Relaxed point defects in GeCu2S2Te (Cc)

Each is one defect in a periodic cell, named by the atoms that it adds and removes. Nearby atoms may have rearranged, and its site needn't be the most stable one. Unless it was free, the lattice is the bulk crystal's, which may come from another functional.

Cu in place of one S atom (Cu17Ge8S15Te8, charge -4, atomic moments summing to 0.7 μB), loosely relaxed in r2SCAN:
48
Lattice="-5.5517 -5.8385 6.3839 -5.5517 5.8385 6.3839 -7.8248 -5.8385 -6.4372" pbc="T T T"
Ge -9.019 -6.991 -3.085
Cu -6.422 -4.86 -3.124
S -6.855 -2.871 -2.261
Te -10.178 -4.8 -2.229
Cu -10.096 -0.468 -0.232
Cu -13.044 -3.059 -0.077
Cu -3.582 -1.044 -0.102
Cu -6.467 -3.246 -0.007
Ge -12.898 -10.584 0.647
Ge -10.207 -4.675 0.612
Te -7.708 -1.099 0.623
Te -10.939 -7.677 0.655
S -10.961 -2.414 0.707
Te -1.134 -1.067 0.739
S -13.954 -4.949 0.865
S -7.802 -4.838 0.871
S -4.39 -2.926 0.873
Cu -14.711 -4.917 2.996
Cu -11.03 -2.599 2.981
Cu -14.478 -8.609 3.083
Cu -4.707 0.941 3.149
Ge -11.071 -7.112 3.173
Cu -8.049 -4.892 3.174
Cu -4.514 -2.74 3.153
Ge -7.838 -1.053 3.26
Te -9.345 1.128 3.444
S -15.692 -3.032 3.837
S -15.646 -6.792 3.89
Te -12.203 -4.774 3.855
S -8.942 -6.868 3.97
S -8.937 -2.913 3.967
S -12.414 -1.054 3.995
S -5.695 -0.938 4.019
S -5.578 2.911 3.989
Te -5.651 -4.785 4.222
Cu -14.836 -3.736 5.788
Cu -8.733 -3.088 6.29
Cu -12.437 -0.821 6.297
Ge -8.361 1.325 6.336
Cu -5.608 -1.143 6.407
Ge -11.872 -4.733 6.507
S -13.075 -2.912 7.044
Te -9.905 -0.912 7.063
S -9.796 -4.889 7.24
S -6.657 -2.997 7.239
Cu -16.229 -4.433 7.6
Cu -13.225 -2.742 9.388
Ge -9.99 -1.07 9.675

Cu in place of one Te atom (Cu17Ge8S16Te7, charge -1), relaxed in r2SCAN:
48
Lattice="-5.5517 -5.8385 6.3839 -5.5517 5.8385 6.3839 -7.8248 -5.8385 -6.4372" pbc="T T T"
Ge -8.825 -6.92 -3.03
Te -10.051 -4.678 -2.518
S -6.687 -3.017 -2.305
Cu -13.204 -3.104 -0.14
Cu -10.238 -0.951 -0.132
Cu -3.635 -0.945 -0.122
Cu -6.595 -3.223 -0.029
Ge -13.253 -10.495 0.152
Ge -10.177 -4.914 0.163
Cu -11.163 -6.956 0.71
S -11.096 -2.883 0.737
S -7.921 -4.885 0.777
S -4.447 -2.885 0.805
Te -7.802 -1.094 0.751
Te -1.165 -1.063 0.759
Ge -11.044 -7.266 3.003
Cu -10.981 -2.73 3.041
Cu -14.266 -8.486 3.068
Cu -8.106 -4.958 3.078
Cu -14.711 -4.8 3.129
Cu -4.3 -2.703 3.079
Cu -11.379 0.957 3.11
Cu -4.65 0.963 3.066
Ge -7.666 -1.167 3.394
Te -12.206 -4.88 3.841
Te -5.626 -4.754 3.948
S -12.207 -1.013 3.949
Te -8.9 1.106 3.927
S -8.971 -6.872 3.966
S -15.541 -6.779 3.953
S -8.864 -2.984 3.993
S -15.613 -2.872 4.034
S -5.473 -0.95 3.991
S -5.527 2.878 3.981
Cu -15.395 -3.235 6.246
Cu -12.531 -0.886 6.241
Cu -5.859 -0.88 6.235
Cu -8.68 -3.081 6.3
Ge -12.128 -4.681 6.459
Ge -8.775 1.169 6.572
S -9.976 -4.815 7.143
S -13.323 -2.85 7.134
Te -10.055 -1.067 7.141
S -16.663 -4.846 7.188
S -6.535 -2.771 7.205
S -6.603 1.027 7.228
Cu -13.179 -2.635 9.443
Ge -9.876 -1.15 9.784

Cu in place of one Te atom (Cu17Ge8S16Te7, charge -3), relaxed in r2SCAN:
48
Lattice="-5.5517 -5.8385 6.3839 -5.5517 5.8385 6.3839 -7.8248 -5.8385 -6.4372" pbc="T T T"
Ge -8.804 -6.929 -3.068
Te -9.817 -4.585 -2.489
S -6.625 -2.874 -2.449
Cu -13.253 -3.103 -0.192
Cu -10.296 -0.854 -0.163
Cu -3.678 -0.889 -0.244
Cu -6.58 -3.014 -0.137
Ge -13.317 -10.448 0.093
Ge -10.078 -4.817 0.221
Cu -11.317 -6.835 0.323
S -7.798 -4.771 0.735
S -11.147 -2.799 0.669
Te -1.18 -1.036 0.697
S -4.457 -2.782 0.857
Te -7.928 -1.065 0.854
Ge -10.983 -7.185 2.714
Cu -14.211 -8.359 2.948
Cu -14.637 -4.977 2.959
Cu -8.089 -4.877 3.035
Cu -11.114 -2.715 2.95
Cu -11.408 1 3.065
Cu -4.155 -2.656 3.178
Cu -4.427 0.872 3.282
Ge -7.466 -1.382 3.678
S -8.952 -6.857 3.831
Te -12.182 -4.935 3.774
S -15.598 -6.788 3.922
Te -5.615 -4.686 3.898
S -15.378 -3.025 3.897
S -12.203 -0.971 3.916
Te -8.938 0.996 3.891
S -5.552 2.791 3.934
S -9.076 -3.035 3.975
S -4.512 -0.974 4.697
Cu -15.411 -3.206 6.173
Cu -6.157 -0.973 6.169
Cu -12.539 -0.876 6.238
Cu -8.917 -3.233 6.253
Ge -12.202 -4.778 6.443
Ge -8.888 1.236 6.5
S -16.722 -4.764 7.137
S -13.338 -2.869 7.082
Te -10.086 -1.062 7.129
S -6.703 1.008 7.108
S -6.785 -2.844 7.152
S -10.084 -4.909 7.274
Cu -13.226 -2.747 9.398
Ge -9.958 -1.178 9.766

Cu in place of one Ge atom (Cu17Ge7S16Te8, charge -3), loosely relaxed in r2SCAN:
48
Lattice="-5.5517 -5.8385 6.3839 -5.5517 5.8385 6.3839 -7.8248 -5.8385 -6.4372" pbc="T T T"
Ge -8.882 -7.058 -3.174
Te -10.052 -4.761 -2.488
S -6.726 -2.989 -2.416
Cu -6.536 -3.186 -0.121
Cu -13.248 -3.051 -0.125
Cu -10.268 -0.896 -0.135
Cu -3.539 -0.95 -0.073
Cu -13.189 -10.425 0.248
Ge -9.99 -4.685 0.155
Te -11.19 -6.984 0.709
Te -7.801 -1.112 0.745
Te -1.088 -0.935 0.708
S -7.821 -4.855 0.782
S -4.444 -2.863 0.794
S -11.126 -2.819 0.75
Cu -14.372 -8.49 2.979
Cu -14.767 -4.892 3.045
Cu -11.471 0.933 3.002
Cu -7.987 -4.93 3.102
Cu -4.327 -2.786 3.107
Cu -10.995 -2.686 3.056
Cu -4.686 0.954 3.095
Ge -11.043 -7.045 3.344
Ge -7.672 -1.176 3.385
S -15.61 -6.822 3.944
Te -12.279 -4.77 3.924
S -12.284 -0.998 3.94
S -8.887 -6.841 3.981
S -15.592 -2.988 4.002
S -8.887 -2.989 3.959
S -5.51 -0.989 3.985
Te -8.99 1.056 3.956
S -5.526 2.892 3.987
Te -5.625 -4.779 4.095
Cu -12.504 -0.894 6.234
Cu -15.375 -3.184 6.309
Cu -8.733 -3.116 6.283
Cu -5.835 -0.974 6.303
Ge -12.11 -4.675 6.577
Ge -8.742 1.182 6.597
Te -10.048 -1.058 7.088
S -16.59 -4.85 7.173
S -9.951 -4.846 7.163
S -6.683 -2.855 7.179
S -13.268 -2.838 7.178
S -6.585 1.004 7.196
Cu -13.205 -2.741 9.495
Ge -9.955 -1.069 9.738

Cu in place of one Ge atom (Cu17Ge7S16Te8, charge -2, atomic moments summing to 0.9 μB), loosely relaxed in r2SCAN:
48
Lattice="-5.5517 -5.8385 6.3839 -5.5517 5.8385 6.3839 -7.8248 -5.8385 -6.4372" pbc="T T T"
Ge -8.875 -7.046 -3.167
Te -10.055 -4.765 -2.47
S -6.705 -3.011 -2.446
Cu -6.525 -3.193 -0.148
Cu -13.254 -3.061 -0.115
Cu -10.243 -0.93 -0.124
Cu -3.541 -0.95 -0.068
Cu -13.192 -10.389 0.227
Ge -9.976 -4.688 0.172
Te -11.195 -6.977 0.709
Te -7.785 -1.117 0.738
Te -1.089 -0.939 0.725
S -7.805 -4.85 0.799
S -4.446 -2.867 0.794
S -11.133 -2.837 0.76
Cu -14.365 -8.508 2.991
Cu -14.764 -4.889 3.043
Cu -11.434 0.905 2.968
Cu -7.992 -4.916 3.118
Cu -4.328 -2.77 3.105
Cu -10.994 -2.689 3.063
Cu -4.683 0.959 3.103
Ge -11.039 -7.038 3.346
Ge -7.675 -1.176 3.379
S -15.591 -6.825 3.946
Te -12.285 -4.77 3.921
S -12.276 -0.997 3.942
Te -8.974 1.076 3.934
S -8.885 -6.838 3.988
S -15.589 -2.98 3.991
S -8.888 -2.984 3.975
S -5.516 -0.983 3.992
S -5.529 2.894 3.995
Te -5.616 -4.751 4.096
Cu -12.504 -0.892 6.236
Cu -15.395 -3.207 6.293
Cu -8.753 -3.107 6.291
Cu -5.848 -0.977 6.301
Ge -12.118 -4.673 6.573
Ge -8.762 1.175 6.591
S -16.605 -4.88 7.127
Te -10.064 -1.049 7.124
S -9.96 -4.847 7.17
S -6.698 -2.852 7.18
S -13.292 -2.838 7.159
S -6.612 1.002 7.192
Cu -13.191 -2.711 9.469
Ge -9.946 -1.072 9.773

Ge in place of one S atom (Cu16Ge9S15Te8, charge -2), relaxed in r2SCAN:
48
Lattice="-5.5517 -5.8385 6.3839 -5.5517 5.8385 6.3839 -7.8248 -5.8385 -6.4372" pbc="T T T"
Ge -8.89 -6.915 -3.089
Te -10.167 -4.773 -2.319
S -6.818 -2.939 -2.261
Cu -10.09 -0.527 -0.288
Cu -13.12 -2.997 -0.138
Cu -3.611 -0.988 -0.133
Cu -6.521 -3.297 -0.005
Ge -13.273 -10.41 0.203
Ge -10.287 -4.667 0.48
Te -11.066 -7.559 0.654
S -11.033 -2.429 0.661
Te -7.735 -1.121 0.729
Te -1.173 -1.004 0.715
S -7.94 -4.837 0.83
S -4.389 -2.923 0.786
Cu -14.641 -4.876 2.938
Cu -11.007 -2.576 2.946
Cu -14.433 -8.612 3.072
Cu -8.135 -4.916 3.126
Cu -4.354 -2.713 3.082
Cu -4.706 0.913 3.092
Ge -11.085 -7.152 3.236
Cu -11.471 0.989 3.339
Ge -7.71 -1.15 3.368
S -15.562 -6.762 3.831
Te -12.173 -4.781 3.805
S -15.561 -2.972 3.802
S -8.943 -6.892 3.953
Te -5.688 -4.747 3.952
S -8.951 -2.941 3.967
S -12.306 -1.01 4.019
S -5.555 -0.997 4.011
Te -8.957 1.101 3.999
S -5.527 2.887 3.967
Cu -15.09 -3.64 5.911
Cu -8.88 -3.079 6.263
Cu -12.627 -0.847 6.295
Cu -5.705 -1.071 6.365
Ge -12.033 -4.731 6.486
Ge -8.606 1.149 6.617
S -13.213 -2.924 7.105
Te -10.094 -0.991 7.119
S -6.389 0.984 7.123
S -9.931 -4.886 7.175
S -6.818 -2.866 7.207
Ge -16.564 -4.661 7.431
Cu -13.184 -2.725 9.423
Ge -9.929 -1.106 9.743

Ge in place of one Te atom (Cu16Ge9S16Te7, charge -2), loosely relaxed in r2SCAN:
48
Lattice="-5.5517 -5.8385 6.3839 -5.5517 5.8385 6.3839 -7.8248 -5.8385 -6.4372" pbc="T T T"
Ge -8.844 -6.992 -3.039
Te -10.048 -4.77 -2.421
S -6.667 -2.944 -2.417
Cu -13.19 -3.147 -0.129
Cu -6.535 -3.113 -0.12
Cu -10.284 -0.943 -0.142
Cu -3.599 -0.923 -0.121
Ge -13.258 -10.498 0.155
Ge -10.028 -4.899 0.283
Ge -11.225 -6.997 0.614
S -11.077 -2.888 0.745
Te -7.834 -1.06 0.727
S -7.787 -4.823 0.759
S -4.456 -2.816 0.811
Te -1.126 -1.081 0.751
Cu -14.323 -8.556 3.045
Ge -11.028 -7.061 3.044
Cu -11.003 -2.71 3.043
Cu -14.712 -4.901 3.052
Cu -8.06 -4.929 3.054
Cu -4.307 -2.675 3.106
Cu -4.673 0.908 3.128
Cu -11.403 0.961 3.053
Ge -7.701 -1.171 3.363
S -15.566 -6.828 3.93
Te -12.239 -4.808 3.902
S -15.572 -2.984 3.94
Te -8.931 1.084 3.95
S -8.927 -6.831 3.965
Te -5.585 -4.763 3.95
S -8.893 -2.988 3.972
S -12.232 -0.982 3.952
S -5.558 -0.991 4.03
S -5.543 2.849 3.991
Cu -8.743 -3.144 6.279
Cu -15.487 -2.991 6.28
Cu -12.507 -0.933 6.271
Cu -5.644 -0.919 6.377
Ge -12.135 -4.637 6.527
Ge -8.769 1.214 6.599
S -16.651 -4.832 7.127
Te -10.023 -1.066 7.124
S -9.982 -4.85 7.196
S -6.638 -2.852 7.178
S -13.374 -2.846 7.162
S -6.596 0.962 7.18
Cu -13.204 -2.681 9.459
Ge -9.901 -1.179 9.764

Ge in place of one Cu atom (Cu15Ge9S16Te8, charge +3), relaxed in r2SCAN:
48
Lattice="-5.5517 -5.8385 6.3839 -5.5517 5.8385 6.3839 -7.8248 -5.8385 -6.4372" pbc="T T T"
Ge -8.765 -6.921 -3.041
Te -10.092 -4.723 -2.537
S -6.685 -2.988 -2.41
Cu -13.244 -3.173 -0.196
Cu -6.507 -3.133 -0.111
Cu -10.307 -1.004 -0.114
Cu -3.586 -0.935 -0.096
Ge -13.382 -10.485 0.1
Ge -9.842 -4.599 0.071
Te -11.27 -6.793 0.759
S -7.743 -4.835 0.79
S -11.164 -2.923 0.767
S -4.42 -2.845 0.823
Te -7.858 -1.12 0.758
Cu -10.956 -2.702 3.048
Cu -14.318 -8.514 3.053
Cu -14.721 -4.962 3.068
Cu -8.067 -4.893 3.074
Cu -4.305 -2.702 3.108
Cu -4.731 0.931 3.073
Cu -11.347 0.955 3.089
Ge -7.691 -1.185 3.39
Ge -11.012 -7.031 3.454
Te -12.259 -4.751 3.893
Te -5.614 -4.767 3.926
S -12.165 -0.986 3.947
Te -8.906 1.079 3.937
S -15.588 -6.856 3.971
S -8.854 -6.82 3.984
S -15.566 -3.017 3.955
S -8.887 -2.984 3.986
S -5.536 -0.984 3.988
S -5.557 2.854 3.96
Cu -12.471 -0.888 6.245
Cu -8.751 -3.151 6.274
Ge -15.457 -3.093 6.293
Cu -5.916 -0.914 6.253
Ge -12.107 -4.792 6.51
Ge -8.815 1.17 6.571
S -13.282 -2.818 7.141
Te -10.047 -1.101 7.128
Te -6.685 4.716 7.144
S -16.691 -4.912 7.151
S -9.979 -4.848 7.176
S -6.671 -2.834 7.206
S -6.661 1.006 7.22
Cu -13.197 -2.689 9.439
Ge -9.91 -1.172 9.757

Ge in place of one Cu atom (Cu15Ge9S16Te8, charge +1), loosely relaxed in r2SCAN:
48
Lattice="-5.5517 -5.8385 6.3839 -5.5517 5.8385 6.3839 -7.8248 -5.8385 -6.4372" pbc="T T T"
Ge -8.817 -6.919 -3.123
Te -10.082 -4.733 -2.488
S -6.737 -2.95 -2.391
Cu -13.172 -3.133 -0.136
Cu -6.589 -3.135 -0.108
Cu -3.609 -0.966 -0.134
Cu -10.317 -0.881 -0.098
Ge -13.43 -10.486 0.132
Ge -9.921 -4.704 0.14
Te -11.072 -7.047 0.642
Te -1.165 -1.098 0.708
S -7.785 -4.843 0.796
S -11.09 -2.884 0.771
S -4.486 -2.86 0.754
Te -7.838 -1.049 0.757
S -11.362 0.86 0.954
Cu -14.723 -4.873 3.017
Cu -4.425 -2.611 3.01
Cu -14.374 -8.487 3.086
Cu -8.078 -4.872 3.09
Cu -10.978 -2.696 3.055
Cu -4.714 0.95 3.079
Cu -11.463 0.933 3.244
Ge -11.041 -7.046 3.318
Ge -7.732 -1.135 3.389
S -15.658 -2.883 3.685
Te -12.252 -4.755 3.908
Te -5.61 -4.705 3.932
S -15.598 -6.77 3.967
S -8.896 -6.803 3.967
S -8.905 -2.952 3.999
S -12.254 -1.042 4.002
S -5.577 -0.939 3.992
Te -8.957 1.102 3.954
S -5.516 2.872 4.014
Ge -15.131 -3.82 5.979
Cu -8.748 -3.109 6.29
Cu -12.453 -0.88 6.286
Cu -5.743 -0.94 6.309
Ge -12.021 -4.693 6.572
Ge -8.773 1.192 6.577
Te -10.002 -1.049 7.142
S -9.898 -4.868 7.185
S -6.683 -2.802 7.226
S -6.597 1.002 7.161
S -13.117 -2.822 7.267
Cu -13.17 -2.673 9.557
Ge -9.925 -1.134 9.776
